Relaxed point defects in SiZnP2 (Pna21)

Each is one defect in a periodic cell, named by the atoms that it adds and removes. Nearby atoms may have rearranged, and its site needn't be the most stable one. Unless it was free, the lattice is the bulk crystal's, which may come from another functional.

Zn in place of one P atom (P47Si24Zn25, charge +2, atomic moments summing to 0.5 μB), relaxed in r2SCAN:
96
Lattice="6.4613 -7.596 0 -6.4613 -7.596 0 0 0 -18.5029" pbc="T T T"
Zn 4.784 -8.509 -18.497
Zn -5.074 -6.821 -16.363
P -1.781 -12.311 -16.276
P 1.448 -6.698 -16.266
P -1.838 -4.664 -16.289
P 1.568 -10.315 -16.191
P -1.71 -8.631 -16.177
P 4.816 -8.613 -16.112
P 1.545 -2.814 -16.12
Si -2.791 -10.476 -15.386
Si 3.68 -10.426 -15.388
Si 0.439 -8.513 -15.422
Zn 3.656 -6.675 -15.408
Zn 0.411 -4.785 -15.407
Zn 0.303 -12.014 -15.289
Zn -2.456 -6.622 -15.271
Si 0.423 -1.081 -15.216
P 0.479 -8.52 -13.169
P 0.578 -12.5 -13.07
P -2.74 -10.54 -13.143
P 3.703 -10.526 -13.146
P 3.769 -6.61 -13.065
P 0.537 -4.851 -13.06
P -2.691 -6.635 -12.994
P 0.456 -0.982 -13.01
Si -0.579 -14.3 -12.305
Zn -0.53 -10.491 -12.335
Zn -3.77 -8.611 -12.276
Zn 2.687 -8.564 -12.319
Si -0.532 -6.696 -12.31
Si -3.765 -4.769 -12.322
Si 2.674 -4.779 -12.333
Zn -0.582 -2.959 -12.252
P -0.527 -14.311 -10.067
P -0.511 -6.725 -10.069
P -3.763 -4.717 -10.082
P 2.702 -4.713 -10.087
P -0.418 -10.425 -9.983
P 2.808 -8.618 -9.976
P -3.647 -8.628 -9.948
P -0.436 -2.828 -9.931
Si 1.723 -10.46 -9.259
Si -1.501 -8.578 -9.255
Zn -1.565 -12.362 -9.241
Si 4.943 -8.565 -9.247
Zn -4.785 -6.676 -9.239
Zn 1.691 -6.666 -9.238
Zn -1.569 -4.789 -9.237
Si 1.718 -2.875 -9.244
P 1.755 -10.509 -6.994
P -1.471 -8.487 -6.99
P 4.979 -8.491 -6.987
P 1.753 -2.921 -6.984
P -1.597 -12.401 -6.88
P -4.827 -6.589 -6.879
P 1.646 -6.589 -6.884
P -1.593 -4.813 -6.881
Si -0.494 -14.237 -6.175
Zn -0.461 -10.455 -6.188
Zn -3.693 -8.543 -6.193
Zn 2.767 -8.542 -6.175
Si -0.475 -6.64 -6.173
Si -3.72 -4.755 -6.169
Si 2.741 -4.754 -6.156
Zn -0.462 -2.855 -6.177
P -0.522 -14.288 -3.919
P -0.501 -6.684 -3.921
P -3.744 -4.672 -3.91
P 2.717 -4.688 -3.901
P -0.605 -10.338 -3.833
P -3.818 -8.594 -3.835
P 2.652 -8.588 -3.825
P -0.581 -2.783 -3.822
Zn 0.493 -12.302 -3.191
Zn -2.711 -6.644 -3.157
Si -2.734 -10.43 -3.117
Si 3.749 -10.418 -3.118
Si 0.52 -8.519 -3.122
Zn 3.743 -6.641 -3.084
Zn 0.514 -4.726 -3.087
Si 0.51 -0.934 -3.135
P -2.765 -10.473 -0.855
P 3.742 -10.452 -0.858
P 0.486 -8.441 -0.866
P 0.502 -0.826 -0.865
P 0.369 -12.27 -0.813
P -2.804 -6.56 -0.787
P 3.625 -6.577 -0.726
P 0.404 -4.749 -0.727
Si -4.959 -6.5 -0.235
Si -1.762 -12.313 -0.06
Zn 1.542 -10.369 -0.06
Zn -1.71 -8.534 -0.054
Si -1.745 -4.711 -0.066
Si 1.478 -6.606 -0.032
Zn 1.507 -2.783 -0.002

Zn in place of one P atom (P47Si24Zn25, charge -2, atomic moments summing to 0.4 μB), relaxed in r2SCAN:
96
Lattice="6.4613 -7.596 0 -6.4613 -7.596 0 0 0 -18.5029" pbc="T T T"
Zn -1.707 -8.546 -18.496
Zn 4.755 -8.546 -18.491
P 1.472 -6.719 -16.268
P -1.757 -4.677 -16.254
P -1.773 -12.268 -16.236
P 1.587 -10.402 -16.18
P -5.006 -6.707 -16.249
P 1.589 -2.755 -16.163
P -1.644 -8.605 -16.144
P 4.807 -8.614 -16.128
Zn 0.483 -4.724 -15.469
Zn 0.456 -12.337 -15.407
Si -2.76 -10.423 -15.399
Si 3.696 -10.449 -15.4
Si 0.489 -8.574 -15.433
Zn 3.683 -6.65 -15.409
Zn -2.786 -6.641 -15.426
Si 0.47 -0.947 -15.394
P -2.722 -10.484 -13.15
P 0.496 -8.459 -13.214
P 0.575 -4.779 -13.158
P 0.573 -12.389 -13.057
P 3.72 -10.496 -13.147
P -2.657 -6.574 -13.108
P 3.785 -6.567 -13.061
P 0.498 -0.876 -13.141
Si -0.5 -6.616 -12.363
Si 2.671 -4.723 -12.363
Si -0.54 -14.222 -12.341
Zn -0.505 -10.407 -12.311
Zn -3.735 -8.51 -12.297
Zn 2.675 -8.528 -12.321
Si -3.745 -4.767 -12.334
Zn -0.52 -2.868 -12.328
P -0.52 -14.285 -10.09
Zn -0.567 -6.693 -10.099
P -3.688 -4.691 -10.07
P 2.708 -4.673 -10.106
P -0.451 -10.433 -9.956
P 2.768 -8.559 -9.96
P -0.46 -2.797 -9.975
P -3.664 -8.629 -9.943
Zn -1.556 -12.358 -9.272
Si 1.704 -10.457 -9.293
Si 4.94 -8.546 -9.302
Zn -4.761 -6.648 -9.277
Si 1.676 -2.848 -9.287
Si -1.51 -8.566 -9.227
Zn 1.658 -6.565 -9.193
Zn -1.475 -4.726 -9.186
P 1.73 -10.526 -7.005
P 4.969 -8.497 -7.019
P 1.726 -2.937 -7.006
P -1.621 -12.42 -6.888
P -1.531 -8.539 -6.946
P -4.84 -6.593 -6.885
P 1.622 -6.596 -6.848
P -1.624 -4.809 -6.84
Si -0.508 -14.252 -6.183
Zn -0.483 -10.468 -6.16
Zn -3.734 -8.567 -6.163
Zn 2.752 -8.562 -6.197
Si -0.528 -6.675 -6.179
Si -3.74 -4.754 -6.153
Si 2.716 -4.766 -6.152
Zn -0.48 -2.858 -6.18
P -0.526 -14.318 -3.919
P -0.524 -6.717 -3.91
P -3.774 -4.698 -3.891
P 2.71 -4.685 -3.895
P -0.591 -10.401 -3.799
P -3.83 -8.608 -3.803
P 2.644 -8.611 -3.827
P -0.596 -2.793 -3.819
Zn 0.486 -12.361 -3.071
Si 3.732 -10.45 -3.107
Si -2.725 -10.443 -3.093
Si 0.506 -8.554 -3.109
Zn -2.727 -6.651 -3.076
Zn 3.735 -6.65 -3.085
Zn 0.498 -4.754 -3.087
Si 0.498 -0.958 -3.098
P 3.726 -10.496 -0.854
P 0.488 -8.491 -0.855
P -2.738 -10.497 -0.84
P 0.484 -0.893 -0.844
P 0.381 -12.403 -0.726
P -2.847 -6.591 -0.721
P 3.626 -6.59 -0.728
P 0.389 -4.806 -0.732
Si -1.756 -12.339 0.001
Zn 1.526 -10.448 -0.03
Si -4.992 -6.645 -0.005
Si 1.484 -6.649 -0.02
Si -1.755 -4.743 -0.013
Zn 1.522 -2.842 -0.016

Zn in place of one Si atom (P48Si23Zn25, charge -2), relaxed in r2SCAN:
96
Lattice="6.4613 -7.596 0 -6.4613 -7.596 0 0 0 -18.5029" pbc="T T T"
Si -1.734 -12.338 -18.496
Zn -1.693 -8.544 -18.483
Zn 4.76 -8.547 -18.489
Si 1.499 -6.654 -18.497
Si -4.977 -6.65 -18.501
Si -1.724 -4.751 -18.495
Zn 1.541 -2.838 -18.497
P -1.764 -12.265 -16.235
P 1.608 -10.408 -16.162
P -4.994 -6.71 -16.247
P 1.476 -6.726 -16.246
P -1.725 -4.693 -16.239
P -1.616 -8.602 -16.132
P 4.812 -8.617 -16.134
P 1.607 -2.76 -16.149
Zn 0.461 -12.339 -15.408
Si 3.723 -10.466 -15.398
Si -2.738 -10.411 -15.388
Si 0.515 -8.591 -15.375
Zn 3.688 -6.651 -15.41
Zn -2.776 -6.648 -15.39
Zn 0.515 -4.726 -15.4
Si 0.474 -0.954 -15.402
P 3.759 -10.538 -13.152
P 0.558 -8.515 -13.187
P 0.461 -0.892 -13.151
P 0.532 -12.385 -13.059
P -2.698 -10.455 -13.14
P -2.728 -6.582 -13.084
P 3.79 -6.565 -13.061
P 0.624 -4.771 -13.094
Si -0.541 -14.232 -12.374
Zn -0.485 -10.399 -12.359
Zn 2.723 -8.569 -12.383
Zn -0.528 -6.643 -12.36
Si -3.782 -4.788 -12.395
Si 2.692 -4.696 -12.385
Zn -3.783 -8.502 -12.346
Zn -0.481 -2.895 -12.349
P -0.504 -14.301 -10.107
P -3.746 -4.687 -10.117
P 2.721 -4.696 -10.105
P -0.413 -10.37 -9.978
P -3.626 -8.61 -9.969
P 2.829 -8.599 -9.995
P -0.513 -6.706 -10.03
P -0.414 -2.816 -9.973
Zn -1.535 -12.335 -9.289
Si 1.732 -10.444 -9.287
Si 4.968 -8.558 -9.287
Zn 1.663 -6.657 -9.255
Zn -4.759 -6.65 -9.287
Si 1.737 -2.855 -9.276
Si -1.477 -8.51 -9.234
Zn -1.549 -4.789 -9.245
P 1.756 -10.513 -7
P -1.481 -8.495 -6.959
P 4.993 -8.484 -7.003
P 1.758 -2.92 -6.993
P -1.585 -12.411 -6.892
P -4.813 -6.589 -6.893
P 1.654 -6.587 -6.867
P -1.595 -4.81 -6.861
Si -0.475 -14.241 -6.172
Zn -0.461 -10.453 -6.166
Zn -3.693 -8.548 -6.162
Zn 2.775 -8.548 -6.175
Si -0.479 -6.647 -6.154
Si -3.717 -4.751 -6.157
Si 2.751 -4.754 -6.157
Zn -0.46 -2.853 -6.176
P -0.499 -14.305 -3.91
P -0.495 -6.709 -3.894
P -3.735 -4.692 -3.898
P 2.737 -4.688 -3.9
P -0.566 -10.388 -3.807
P -3.801 -8.607 -3.806
P 2.67 -8.611 -3.813
P -0.567 -2.788 -3.817
Zn 0.522 -12.345 -3.07
Si -2.698 -10.443 -3.09
Si 3.764 -10.449 -3.093
Si 0.534 -8.549 -3.09
Zn -2.707 -6.649 -3.067
Zn 3.756 -6.649 -3.07
Zn 0.527 -4.745 -3.07
Si 0.526 -0.95 -3.093
P -2.72 -10.499 -0.84
P 3.748 -10.508 -0.844
P 0.508 -8.498 -0.84
P 0.497 -0.897 -0.843
P 0.406 -12.402 -0.727
P -2.83 -6.588 -0.718
P 3.64 -6.585 -0.72
P 0.419 -4.806 -0.723
Zn 1.549 -10.451 -0.002

Zn in place of one Si atom (P48Si23Zn25, charge -1, atomic moments summing to 0.6 μB), relaxed in r2SCAN:
96
Lattice="6.4613 -7.596 0 -6.4613 -7.596 0 0 0 -18.5029" pbc="T T T"
Zn -1.688 -8.547 -18.495
Zn 4.765 -8.547 -18.496
P -4.986 -6.703 -16.255
P -1.756 -12.272 -16.242
P 1.611 -10.414 -16.183
P 1.48 -6.722 -16.25
P -1.72 -4.687 -16.242
P 1.608 -2.763 -16.157
P -1.622 -8.603 -16.137
P 4.821 -8.61 -16.134
Zn 0.463 -12.339 -15.416
Si 3.724 -10.457 -15.414
Si -2.735 -10.422 -15.405
Si 0.518 -8.595 -15.414
Zn -2.77 -6.643 -15.41
Zn 3.691 -6.649 -15.416
Zn 0.514 -4.726 -15.409
Si 0.489 -0.949 -15.414
P 3.742 -10.508 -13.156
P 0.531 -8.543 -13.214
P 0.487 -0.887 -13.157
P 0.543 -12.398 -13.066
P -2.693 -10.48 -13.15
P -2.743 -6.6 -13.093
P 3.78 -6.569 -13.065
P 0.596 -4.761 -13.099
Si -0.533 -14.237 -12.361
Si -3.76 -4.772 -12.366
Si 2.682 -4.703 -12.366
Zn -0.479 -10.42 -12.336
Zn -3.75 -8.539 -12.317
Zn 2.71 -8.547 -12.344
Zn -0.49 -6.662 -12.337
Zn -0.48 -2.867 -12.335
P -0.508 -14.295 -10.102
P -3.745 -4.691 -10.101
P 2.71 -4.695 -10.098
P -0.418 -10.378 -9.969
P -3.634 -8.608 -9.958
P 2.808 -8.591 -9.979
P -0.538 -6.705 -10.03
P -0.42 -2.802 -9.972
Zn -1.544 -12.337 -9.272
Si 1.729 -10.448 -9.272
Si 4.959 -8.545 -9.276
Zn -4.765 -6.649 -9.263
Si 1.731 -2.853 -9.262
Si -1.483 -8.518 -9.221
Zn 1.646 -6.64 -9.239
Zn -1.543 -4.773 -9.233
P 1.758 -10.512 -6.994
P -1.483 -8.499 -6.955
P 4.99 -8.487 -7
P 1.758 -2.92 -6.988
P -1.586 -12.408 -6.888
P -4.819 -6.587 -6.883
P 1.646 -6.587 -6.864
P -1.592 -4.806 -6.862
Si -0.483 -14.24 -6.168
Zn -0.458 -10.455 -6.161
Zn -3.696 -8.547 -6.161
Zn 2.774 -8.546 -6.17
Si -0.486 -6.648 -6.152
Si -3.715 -4.752 -6.154
Si 2.75 -4.755 -6.155
Zn -0.458 -2.852 -6.169
P -0.498 -14.306 -3.91
P -0.496 -6.71 -3.895
P -3.734 -4.692 -3.898
P 2.735 -4.687 -3.899
P -0.565 -10.388 -3.807
P -3.8 -8.607 -3.809
P 2.669 -8.608 -3.813
P -0.565 -2.787 -3.816
Zn 0.522 -12.345 -3.076
Si -2.697 -10.442 -3.094
Si 3.765 -10.447 -3.1
Si 0.534 -8.549 -3.093
Zn -2.706 -6.65 -3.074
Zn 3.757 -6.648 -3.077
Zn 0.525 -4.745 -3.075
Si 0.529 -0.95 -3.095
P -2.718 -10.5 -0.842
P 3.752 -10.507 -0.85
P 0.512 -8.495 -0.842
P 0.501 -0.896 -0.843
P 0.406 -12.406 -0.732
P -2.82 -6.589 -0.724
P 3.643 -6.589 -0.727
P 0.419 -4.806 -0.726
Si -1.733 -12.342 -0.004
Zn 1.551 -10.455 -0.03
Si -4.966 -6.648 -0.014
Si 1.504 -6.65 -0.004
Si -1.724 -4.749 -0.002
Zn 1.544 -2.84 -0.009

Si in place of one Zn atom (P48Si25Zn23, charge +2), loosely relaxed in r2SCAN:
96
Lattice="6.4613 -7.596 0 -6.4613 -7.596 0 0 0 -18.5029" pbc="T T T"
Zn 1.548 -10.449 -18.497
P -1.748 -12.273 -16.255
P -1.757 -4.691 -16.254
P 4.822 -8.599 -16.156
P -4.99 -6.724 -16.228
P 1.48 -6.709 -16.241
P 1.599 -2.802 -16.157
P 1.607 -10.384 -16.094
P -1.632 -8.607 -16.142
Zn -2.769 -6.66 -15.45
Zn 3.697 -6.638 -15.46
Zn 0.458 -4.739 -15.475
Si 0.477 -0.992 -15.458
Zn 0.461 -12.348 -15.445
Si -2.736 -10.439 -15.431
Si 3.754 -10.436 -15.447
Si 0.487 -8.543 -15.414
P -2.71 -10.489 -13.171
P 0.528 -8.458 -13.155
P 0.589 -12.417 -13.082
P 3.794 -10.504 -13.125
P -2.676 -6.598 -13.084
P 3.787 -6.557 -13.096
P 0.536 -4.759 -13.067
P 0.476 -0.934 -13.139
Si -0.561 -14.217 -12.31
Zn -0.509 -10.441 -12.318
Zn -3.73 -8.565 -12.314
Zn 2.733 -8.504 -12.314
Si -0.567 -6.665 -12.314
Si -3.754 -4.789 -12.304
Si 2.729 -4.707 -12.332
Si -0.515 -2.851 -12.319
P -0.502 -14.289 -10.078
P -0.502 -6.709 -10.078
P -3.753 -4.695 -10.071
P 2.731 -4.701 -10.094
P -0.411 -10.391 -9.977
P -3.635 -8.598 -9.98
P 2.805 -8.604 -9.983
P -0.435 -2.808 -10.022
Si 4.927 -8.512 -9.264
Si 1.77 -2.855 -9.274
Zn -1.53 -12.336 -9.229
Si 1.722 -10.445 -9.235
Si -1.494 -8.557 -9.237
Zn -4.764 -6.656 -9.226
Zn 1.696 -6.647 -9.233
Zn -1.571 -4.799 -9.231
P 1.759 -10.509 -6.979
P -1.473 -8.49 -6.98
P 4.995 -8.496 -7.006
P 1.745 -2.914 -7.013
P -1.588 -12.408 -6.879
P -4.813 -6.59 -6.878
P 1.648 -6.593 -6.882
P -1.579 -4.811 -6.88
Si -0.475 -14.24 -6.156
Zn -0.46 -10.454 -6.155
Zn -3.692 -8.546 -6.163
Zn 2.774 -8.545 -6.159
Si -3.71 -4.753 -6.15
Si 2.744 -4.755 -6.159
Zn -0.463 -2.858 -6.157
Si -0.474 -6.649 -6.147
P -0.501 -14.305 -3.902
P -0.499 -6.71 -3.893
P -3.73 -4.697 -3.899
P 2.726 -4.691 -3.905
P -0.564 -10.39 -3.808
P -3.794 -8.609 -3.815
P 2.67 -8.606 -3.81
P -0.567 -2.792 -3.814
Zn 0.525 -12.343 -3.072
Si -2.699 -10.447 -3.104
Si 3.76 -10.447 -3.105
Si 0.535 -8.552 -3.095
Zn -2.708 -6.654 -3.075
Zn 3.753 -6.648 -3.08
Zn 0.523 -4.746 -3.082
Si 0.531 -0.953 -3.107
P -2.722 -10.5 -0.846
P 3.735 -10.504 -0.847
P 0.512 -8.5 -0.832
P 0.502 -0.9 -0.849
P 0.42 -12.401 -0.711
P -2.826 -6.597 -0.717
P 3.636 -6.585 -0.724
P 0.408 -4.807 -0.727
Si -1.73 -12.341 -0.026
Zn -1.69 -8.548 -0.02
Zn 4.761 -8.544 -0.043
Si -4.968 -6.659 -0.015
Si 1.495 -6.644 -0.022
Si -1.736 -4.749 -0.032
Zn 1.534 -2.852 -0.041

Si in place of one Zn atom (P48Si25Zn23, charge +1, atomic moments summing to 0.3 μB), loosely relaxed in r2SCAN:
96
Lattice="6.4613 -7.596 0 -6.4613 -7.596 0 0 0 -18.5029" pbc="T T T"
Zn 1.551 -10.453 -18.484
P -1.743 -12.283 -16.243
P -4.985 -6.719 -16.224
P 1.482 -6.715 -16.24
P -1.756 -4.695 -16.242
P 1.614 -10.388 -16.083
P -1.633 -8.608 -16.14
P 4.83 -8.607 -16.126
P 1.603 -2.799 -16.142
Zn 0.462 -4.741 -15.465
Zn 0.466 -12.347 -15.41
Si -2.728 -10.444 -15.416
Si 3.759 -10.445 -15.403
Si 0.483 -8.551 -15.406
Zn -2.769 -6.66 -15.428
Zn 3.693 -6.644 -15.432
Si 0.49 -0.983 -15.431
P -2.692 -10.499 -13.163
P 0.499 -8.466 -13.154
P 0.584 -12.448 -13.058
P 3.814 -10.529 -13.091
P -2.675 -6.59 -13.07
P 3.735 -6.588 -13.075
P 0.563 -4.762 -13.068
P 0.536 -0.894 -13.124
Si -0.483 -2.812 -12.369
Si -0.59 -14.236 -12.335
Zn -0.495 -10.46 -12.326
Zn -3.698 -8.56 -12.312
Zn 2.7 -8.542 -12.318
Si -0.56 -6.642 -12.328
Si -3.776 -4.78 -12.324
Si 2.715 -4.715 -12.344
P -0.514 -14.295 -10.097
P -0.503 -6.705 -10.088
P -3.752 -4.702 -10.083
P 2.73 -4.699 -10.101
P -0.435 -2.801 -10.064
P -0.41 -10.39 -9.98
P -3.637 -8.595 -9.978
P 2.798 -8.604 -9.984
Si 1.724 -10.452 -9.252
Si -1.495 -8.552 -9.253
Si 4.925 -8.519 -9.287
Zn -1.567 -4.787 -9.257
Si 1.758 -2.854 -9.299
Zn -1.532 -12.336 -9.243
Zn -4.777 -6.651 -9.243
Zn 1.692 -6.642 -9.245
P 1.758 -10.508 -6.99
P -1.475 -8.487 -6.989
P 4.987 -8.494 -7.018
P 1.743 -2.911 -7.027
P -1.588 -12.401 -6.886
P -4.82 -6.583 -6.884
P 1.642 -6.586 -6.885
P -1.581 -4.803 -6.892
Si -0.483 -14.24 -6.166
Zn -0.458 -10.449 -6.161
Zn -3.696 -8.543 -6.176
Zn 2.771 -8.543 -6.168
Si -0.481 -6.644 -6.157
Si -3.711 -4.749 -6.158
Si 2.743 -4.748 -6.168
Zn -0.463 -2.851 -6.165
P -0.504 -14.305 -3.908
P -0.501 -6.708 -3.899
P -3.733 -4.693 -3.902
P 2.724 -4.687 -3.911
P -0.566 -10.385 -3.811
P -3.795 -8.608 -3.82
P 2.669 -8.606 -3.814
P -0.567 -2.787 -3.816
Zn 0.521 -12.343 -3.072
Si -2.7 -10.446 -3.102
Si 3.761 -10.445 -3.101
Si 0.535 -8.549 -3.095
Zn -2.71 -6.651 -3.075
Zn 3.751 -6.646 -3.078
Zn 0.521 -4.745 -3.079
Si 0.531 -0.948 -3.103
P -2.721 -10.501 -0.844
P 3.741 -10.502 -0.842
P 0.515 -8.501 -0.832
P 0.503 -0.902 -0.844
P 0.417 -12.404 -0.71
P -2.823 -6.595 -0.716
P 3.64 -6.589 -0.72
P 0.408 -4.806 -0.724
Si -1.731 -12.342 -0.013
Zn -1.687 -8.548 -0.009
Zn 4.766 -8.547 -0.01
Si -4.965 -6.659 -0.005
Si 1.497 -6.645 -0.013
Si -1.734 -4.748 -0.018
Zn 1.538 -2.851 -0.021
